Relaxed structures: Pmn21 Ag3PSe4(010) on P-421m BaTe3(100)

2 cells of Ag3PSe4(010) on 3 of BaTe3(100), with [100] along [010]; the film is strained by +0.0% and −2.6% in the plane and +1.5% along its normal. The learned potential PET-MAD placed the film on the substrate, for up to three pairs of terminations. DFT then relaxed up to 6 Å on each side of the interface, with the rest of the substrate held and the rest of the film rigid, and the same atoms of each slab alone.

The interface (48 Ag, 18 Ba, 16 P, 64 Se and 54 Te atoms), relaxed in r2SCAN+rVV10:
200
Lattice="0 7.9709 0 -13.2792 0 0 0 0 67.2" pbc="T T F"
Te -11.101 1.982 7.527
Te -6.675 1.982 7.527
Te -2.248 1.982 7.527
Te -9.348 0.34 8.964
Te -4.922 0.34 8.964
Te -0.496 0.34 8.964
Ba -13.275 3.974 9.526
Ba -8.849 3.974 9.526
Ba -4.423 3.974 9.526
Te -11.026 6.573 10.587
Te -6.599 6.573 10.587
Te -2.173 6.573 10.587
Te -11.057 2.357 11.652
Te -6.63 2.357 11.652
Te -2.204 2.357 11.652
Ba -8.853 0 13.202
Ba -4.426 0 13.202
Ba 0 0 13.202
Te -12.742 3.985 13.202
Te -8.316 3.985 13.202
Te -3.889 3.985 13.202
Te -11.082 5.586 14.803
Te -6.655 5.586 14.803
Te -2.229 5.586 14.803
Te -11.05 1.601 15.587
Te -6.624 1.601 15.587
Te -2.197 1.601 15.587
Te -9.39 0 17.187
Te -4.964 0 17.187
Te -0.537 0 17.187
Ba -8.853 3.985 17.187
Ba -4.426 3.985 17.187
Ba 0 3.985 17.187
Te -11.05 6.37 18.788
Te -6.624 6.37 18.788
Te -2.197 6.37 18.788
Te -11.082 2.385 19.572
Te -6.655 2.385 19.572
Te -2.229 2.385 19.572
Ba -8.853 0 21.173
Ba -4.426 0 21.173
Ba 0 0 21.173
Te -12.742 3.985 21.173
Te -8.316 3.985 21.173
Te -3.889 3.985 21.173
Te -11.082 5.586 22.773
Te -6.655 5.586 22.773
Te -2.229 5.586 22.773
Te -11.05 1.601 23.558
Te -6.624 1.601 23.558
Te -2.197 1.601 23.558
Te -9.39 0 25.158
Te -4.964 0 25.158
Te -0.537 0 25.158
Ba -8.853 3.985 25.158
Ba -4.426 3.985 25.158
Ba 0 3.985 25.158
Te -11.098 6.372 26.688
Te -6.623 6.366 26.759
Te -2.217 6.388 26.783
Te -11.172 2.374 27.494
Te -2.285 2.365 27.648
Te -6.475 2.498 27.736
Ba -8.866 0.117 28.816
Te -12.886 4.02 29.019
Te -8.513 4.13 29.112
Ba -13.197 7.935 29.099
Ba -4.476 7.861 29.14
Te -3.888 4.093 29.16
Te -10.875 5.523 30.35
Te -2.011 5.575 30.76
Te -7.073 5.888 30.845
Se -5.089 3.137 32.465
Se -11.712 7.699 32.467
Se -11.62 3.272 32.559
Se -4.91 7.585 32.59
Ag -9.143 6.896 32.674
Ag -2.647 3.852 33.021
Ag -2.464 7.208 33.365
Ag -9.27 3.51 33.562
Se -7.89 1.239 33.694
P -5.662 1.415 33.728
P -12.302 1.514 33.745
Se -1.268 1.562 33.697
Ag -5.137 5.289 33.97
Ag -11.7 5.51 33.968
Se -7.958 5.448 34.62
Se -1.242 5.349 34.683
Se -11.303 1.422 35.738
Se -4.667 1.432 35.72
Ag -8.495 1.448 36.26
Ag -1.86 1.417 36.272
Se -11.212 5.421 36.538
Se -4.574 5.42 36.525
P -8.989 5.424 36.586
P -2.347 5.411 36.593
Ag -12.485 3.134 37.305
Ag -5.845 3.134 37.305
Ag -12.481 7.702 37.304
Ag -5.842 7.702 37.304
Se -8.357 3.622 37.749
Se -1.718 3.622 37.749
Se -8.351 7.208 37.749
Se -1.712 7.208 37.749
Se -11.675 3.221 39.874
Se -5.035 3.221 39.874
Se -11.678 7.603 39.88
Se -5.038 7.603 39.88
Ag -9.165 3.708 40.326
Ag -2.525 3.708 40.326
Ag -9.161 7.122 40.322
Ag -2.522 7.122 40.322
Se -7.899 1.429 41.05
Se -1.259 1.429 41.05
P -12.319 1.429 41.05
P -5.679 1.429 41.05
Ag -11.838 5.409 41.319
Ag -5.198 5.409 41.319
Se -7.974 5.413 41.87
Se -1.334 5.413 41.87
Se -11.293 1.431 43.026
Se -4.653 1.431 43.026
Ag -8.52 1.428 43.583
Ag -1.88 1.428 43.583
P -8.999 5.417 43.844
P -2.36 5.417 43.844
Se -11.219 5.417 43.851
Se -4.579 5.417 43.851
Ag -12.485 3.134 44.575
Ag -5.845 3.134 44.575
Ag -12.481 7.702 44.574
Ag -5.842 7.702 44.574
Se -8.357 3.622 45.019
Se -1.718 3.622 45.019
Se -8.351 7.208 45.019
Se -1.712 7.208 45.019
Se -11.675 3.221 47.144
Se -5.035 3.221 47.144
Se -11.678 7.603 47.15
Se -5.038 7.603 47.15
Ag -9.165 3.708 47.596
Ag -2.525 3.708 47.596
Ag -9.161 7.122 47.592
Ag -2.522 7.122 47.592
P -12.319 1.429 48.32
Se -7.899 1.429 48.32
P -5.679 1.429 48.32
Se -1.259 1.429 48.32
Ag -11.838 5.409 48.589
Ag -5.198 5.409 48.589
Se -7.974 5.413 49.14
Se -1.334 5.413 49.14
Se -11.293 1.431 50.296
Se -4.653 1.431 50.296
Ag -8.52 1.428 50.852
Ag -1.88 1.428 50.852
Se -11.219 5.417 51.12
P -8.999 5.417 51.114
Se -4.579 5.417 51.12
P -2.36 5.417 51.114
Ag -12.485 3.134 51.844
Ag -5.845 3.134 51.844
Ag -12.481 7.702 51.844
Ag -5.842 7.702 51.844
Se -8.357 3.622 52.288
Se -1.718 3.622 52.288
Se -8.351 7.208 52.288
Se -1.712 7.208 52.288
Se -11.675 3.221 54.414
Se -5.035 3.221 54.414
Se -11.678 7.603 54.42
Se -5.038 7.603 54.42
Ag -9.165 3.708 54.866
Ag -2.525 3.708 54.866
Ag -9.161 7.122 54.862
Ag -2.522 7.122 54.862
P -12.333 1.429 55.542
P -5.694 1.429 55.542
Se -7.916 1.428 55.573
Se -1.276 1.428 55.573
Ag -11.818 5.407 55.944
Ag -5.178 5.407 55.944
Se -8.022 5.415 56.488
Se -1.382 5.415 56.488
Se -11.297 1.428 57.51
Se -4.657 1.428 57.51
Ag -8.523 1.432 58.151
Ag -1.884 1.432 58.151
Se -11.268 5.41 58.512
P -9.043 5.417 58.495
Se -4.628 5.41 58.512
P -2.404 5.417 58.495
Ag -12.817 7.616 58.538
Ag -6.177 7.616 58.538
Ag -12.819 3.203 58.553
Ag -6.179 3.203 58.553
Se -8.416 3.635 59.682
Se -1.776 3.635 59.682
Se -8.412 7.2 59.677
Se -1.773 7.2 59.677

The strained slab of Pmn21 Ag3PSe4(010) alone (48 Ag, 16 P and 64 Se atoms), relaxed in r2SCAN+rVV10:
128
Lattice="0 7.9709 0 -13.2792 0 0 0 0 40.32" pbc="T T F"
Se -11.769 3.233 6.573
Se -5.13 3.233 6.573
Se -11.767 7.611 6.573
Se -5.128 7.611 6.573
Ag -9.51 3.624 7.692
Ag -2.87 3.624 7.692
Ag -9.509 7.214 7.692
Ag -2.869 7.214 7.692
P -12.373 1.437 7.751
Se -7.962 1.434 7.768
P -5.733 1.437 7.751
Se -1.323 1.434 7.768
Ag -11.839 5.422 8.069
Ag -5.199 5.422 8.069
Se -7.979 5.42 8.721
Se -1.339 5.42 8.721
Se -11.358 1.439 9.761
Se -4.718 1.439 9.761
Ag -8.538 1.435 10.339
Ag -1.898 1.435 10.339
Se -11.243 5.422 10.657
P -9.017 5.421 10.687
Se -4.603 5.422 10.657
P -2.377 5.421 10.687
Ag -12.493 3.139 11.381
Ag -5.854 3.139 11.381
Ag -12.49 7.707 11.381
Ag -5.85 7.707 11.381
Se -8.365 3.627 11.825
Se -1.726 3.627 11.825
Se -8.36 7.213 11.825
Se -1.72 7.213 11.825
Se -11.683 3.227 13.95
Se -5.043 3.227 13.95
Se -11.686 7.608 13.956
Se -5.046 7.608 13.956
Ag -9.173 3.713 14.402
Ag -2.533 3.713 14.402
Ag -9.169 7.127 14.399
Ag -2.53 7.127 14.399
P -12.327 1.434 15.127
Se -7.907 1.435 15.126
P -5.687 1.434 15.127
Se -1.268 1.435 15.126
Ag -11.846 5.414 15.396
Ag -5.206 5.414 15.396
Se -7.982 5.418 15.946
Se -1.342 5.418 15.946
Se -11.301 1.436 17.102
Se -4.662 1.436 17.102
Ag -8.528 1.433 17.659
Ag -1.888 1.433 17.659
Se -11.227 5.422 17.927
P -9.008 5.421 17.92
Se -4.588 5.422 17.927
P -2.368 5.421 17.92
Ag -12.493 3.139 18.651
Ag -5.854 3.139 18.651
Ag -12.49 7.707 18.651
Ag -5.85 7.707 18.651
Se -8.365 3.627 19.095
Se -1.726 3.627 19.095
Se -8.36 7.213 19.095
Se -1.72 7.213 19.095
Se -11.683 3.227 21.22
Se -5.043 3.227 21.22
Se -11.686 7.608 21.226
Se -5.046 7.608 21.226
Ag -9.173 3.713 21.672
Ag -2.533 3.713 21.672
Ag -9.169 7.127 21.668
Ag -2.53 7.127 21.668
P -12.327 1.434 22.396
Se -7.907 1.435 22.396
P -5.687 1.434 22.396
Se -1.268 1.435 22.396
Ag -11.846 5.414 22.665
Ag -5.206 5.414 22.665
Se -7.982 5.418 23.216
Se -1.342 5.418 23.216
Se -11.301 1.436 24.372
Se -4.662 1.436 24.372
Ag -8.528 1.433 24.929
Ag -1.888 1.433 24.929
Se -11.227 5.422 25.197
P -9.008 5.421 25.19
Se -4.588 5.422 25.197
P -2.368 5.421 25.19
Ag -12.493 3.139 25.921
Ag -5.854 3.139 25.921
Ag -12.49 7.707 25.92
Ag -5.85 7.707 25.92
Se -8.365 3.627 26.365
Se -1.726 3.627 26.365
Se -8.36 7.213 26.365
Se -1.72 7.213 26.365
Se -11.683 3.227 28.49
Se -5.043 3.227 28.49
Se -11.686 7.608 28.496
Se -5.046 7.608 28.496
Ag -9.173 3.713 28.942
Ag -2.533 3.713 28.942
Ag -9.169 7.127 28.938
Ag -2.53 7.127 28.938
P -12.342 1.434 29.618
Se -7.924 1.433 29.649
P -5.702 1.434 29.618
Se -1.284 1.433 29.649
Ag -11.826 5.412 30.021
Ag -5.187 5.412 30.021
Se -8.03 5.42 30.564
Se -1.391 5.42 30.564
Se -11.305 1.433 31.587
Se -4.665 1.433 31.587
Ag -8.532 1.437 32.227
Ag -1.892 1.437 32.227
Ag -12.827 3.208 32.629
Ag -6.188 3.208 32.629
Se -11.276 5.415 32.588
P -9.052 5.422 32.572
Se -4.637 5.415 32.588
P -2.412 5.422 32.572
Ag -12.825 7.621 32.614
Ag -6.186 7.621 32.614
Se -8.424 3.64 33.758
Se -1.784 3.64 33.758
Se -8.421 7.205 33.753
Se -1.781 7.205 33.753
